Relaxed structures: F-43m CdSe(110) on R-3m RbLuSe2(10-14)

3 cells of CdSe(110) on 2 of RbLuSe2(10-14), with [1-10] along [1-210]; the film is strained by +0.4% and −4.9% in the plane and +1.8% along its normal. The learned potential PET-MAD placed the film on the substrate, for up to three pairs of terminations. DFT then relaxed up to 6 Å on each side of the interface, with the rest of the substrate held and the rest of the film rigid, and the same atoms of each slab alone.

The interface (33 Cd, 12 Lu, 12 Rb and 57 Se atoms), relaxed in r2SCAN+rVV10:
114
Lattice="4.111 0 0 0 18.4147 0 0 0 53.76" pbc="T T F"
Rb 2.063 9.156 6.643
Rb 2.063 18.363 6.643
Se 0.003 2.718 6.662
Se 0.003 11.925 6.662
Se 0.002 6.46 7.133
Se 0.002 15.667 7.133
Lu 2.056 4.482 7.181
Lu 2.056 13.689 7.181
Rb 0.002 1.831 9.931
Se 2.057 4.546 9.872
Rb 0.002 11.038 9.931
Se 2.057 13.753 9.872
Lu 4.11 6.516 9.957
Lu 4.11 15.723 9.957
Se 2.055 8.411 10.173
Se 2.055 17.618 10.173
Se 0 6.386 12.802
Se 0 15.594 12.802
Rb 2.055 3.701 13.033
Lu 2.055 8.305 13.033
Rb 2.055 12.908 13.033
Lu 2.055 17.512 13.033
Se 0 1.016 13.264
Se 0 10.223 13.264
Se 2.055 8.222 15.853
Se 2.055 17.429 15.853
Lu 0 0.933 16.083
Rb 0 5.536 16.083
Lu 0 10.14 16.083
Rb 0 14.744 16.083
Se 2.055 2.851 16.314
Se 2.055 12.058 16.314
Se 4.109 0.821 18.848
Se 0.009 10.065 18.929
Lu 2.052 2.69 19.071
Rb 2.056 16.664 19.12
Rb 2.052 7.289 19.188
Lu 2.064 11.978 19.178
Se 4.106 4.65 19.341
Se 0.01 13.866 19.434
Se 2.047 2.448 21.764
Lu 4.1 4.27 22.093
Rb 3.999 8.917 22.057
Se 2.07 12.043 22.234
Lu 0.014 14.03 22.244
Se 2.069 15.973 22.268
Se 2.034 6.142 22.623
Rb 0.002 0.202 22.986
Se 4.108 3.233 24.834
Cd 2.17 11.019 24.916
Cd 2.05 4.892 25.012
Cd 2.071 16.064 25.001
Se 0.115 9.434 25.069
Se 0.015 14.468 25.062
Se 2.078 18.206 26.689
Cd 0.023 1.544 26.888
Cd 0.053 7.838 27.082
Se 2.107 6.211 27.235
Se 2.119 12.154 27.318
Cd 0.065 13.677 27.588
Cd 2.091 17.076 29.146
Se 0.04 2.87 29.195
Cd 2.097 4.56 29.297
Se 0.024 9.086 29.386
Cd 2.077 10.636 29.4
Se 0.036 15.459 29.432
Cd 0.037 1.518 31.508
Se 2.093 6.035 31.507
Cd 0.037 7.657 31.508
Se 2.093 12.174 31.507
Cd 0.037 13.795 31.508
Se 2.093 18.312 31.507
Se 0.038 2.966 33.706
Cd 2.093 4.588 33.707
Se 0.038 9.104 33.706
Cd 2.093 10.726 33.707
Se 0.038 15.243 33.706
Cd 2.093 16.864 33.707
Cd 0.037 1.518 35.906
Se 2.093 6.035 35.905
Cd 0.037 7.657 35.906
Se 2.093 12.174 35.905
Cd 0.037 13.795 35.906
Se 2.093 18.312 35.905
Se 0.038 2.966 38.104
Cd 2.093 4.588 38.105
Se 0.038 9.104 38.104
Cd 2.093 10.726 38.105
Se 0.038 15.243 38.104
Cd 2.093 16.864 38.105
Cd 0.037 1.518 40.304
Se 2.093 6.035 40.303
Cd 0.037 7.657 40.304
Se 2.093 12.174 40.303
Cd 0.037 13.795 40.304
Se 2.093 18.312 40.303
Cd 2.097 4.538 42.442
Cd 2.097 10.677 42.442
Cd 2.097 16.815 42.442
Se 0.041 2.913 42.545
Se 0.041 9.051 42.545
Se 0.041 15.189 42.545
Se 2.098 6.035 44.615
Se 2.098 12.173 44.615
Se 2.098 18.311 44.615
Cd 0.044 1.523 44.838
Cd 0.044 7.661 44.838
Cd 0.044 13.799 44.838
Cd 2.099 4.116 46.317
Cd 2.099 10.254 46.317
Cd 2.099 16.392 46.317
Se 0.044 2.805 47.105
Se 0.044 8.944 47.105
Se 0.044 15.082 47.105

The strained slab of F-43m CdSe(110) alone (33 Cd and 33 Se atoms), relaxed in r2SCAN+rVV10:
66
Lattice="4.111 0 0 0 18.4147 0 0 0 35.84" pbc="T T F"
Se 0.051 2.819 6.721
Se 0.04 8.958 6.722
Se 0.029 15.099 6.72
Cd 2.106 4.128 7.512
Cd 2.097 10.267 7.51
Cd 2.081 16.407 7.509
Cd 0.053 1.533 8.986
Cd 0.044 7.672 8.987
Cd 0.03 13.811 8.986
Se 2.099 6.049 9.214
Se 2.087 12.188 9.213
Se 2.106 18.325 9.214
Se 0.041 2.925 11.28
Se 0.042 9.065 11.28
Se 0.042 15.202 11.28
Cd 2.097 4.549 11.386
Cd 2.1 10.69 11.385
Cd 2.098 16.827 11.386
Cd 0.038 1.534 13.523
Se 2.093 6.051 13.522
Cd 0.038 7.672 13.523
Se 2.093 12.189 13.522
Cd 0.038 13.81 13.523
Se 2.093 18.327 13.522
Se 0.038 2.981 15.721
Cd 2.093 4.603 15.722
Se 0.038 9.12 15.721
Cd 2.093 10.741 15.722
Se 0.038 15.258 15.721
Cd 2.093 16.879 15.722
Cd 0.038 1.534 17.921
Se 2.093 6.051 17.92
Cd 0.038 7.672 17.921
Se 2.093 12.189 17.92
Cd 0.038 13.81 17.921
Se 2.093 18.327 17.92
Se 0.038 2.981 20.119
Cd 2.093 4.603 20.12
Se 0.038 9.12 20.119
Cd 2.093 10.741 20.12
Se 0.038 15.258 20.119
Cd 2.093 16.879 20.12
Cd 0.038 1.534 22.32
Se 2.093 6.051 22.319
Cd 0.038 7.672 22.32
Se 2.093 12.189 22.319
Cd 0.038 13.81 22.32
Se 2.093 18.327 22.319
Cd 2.098 4.553 24.457
Cd 2.098 10.692 24.457
Cd 2.098 16.83 24.457
Se 0.041 2.928 24.56
Se 0.041 9.066 24.56
Se 0.041 15.204 24.56
Se 2.098 6.05 26.63
Se 2.098 12.188 26.63
Se 2.098 18.326 26.63
Cd 0.044 1.538 26.853
Cd 0.044 7.676 26.853
Cd 0.044 13.814 26.853
Cd 2.099 4.131 28.332
Cd 2.099 10.269 28.332
Cd 2.099 16.408 28.332
Se 0.044 2.821 29.12
Se 0.044 8.959 29.12
Se 0.044 15.097 29.12
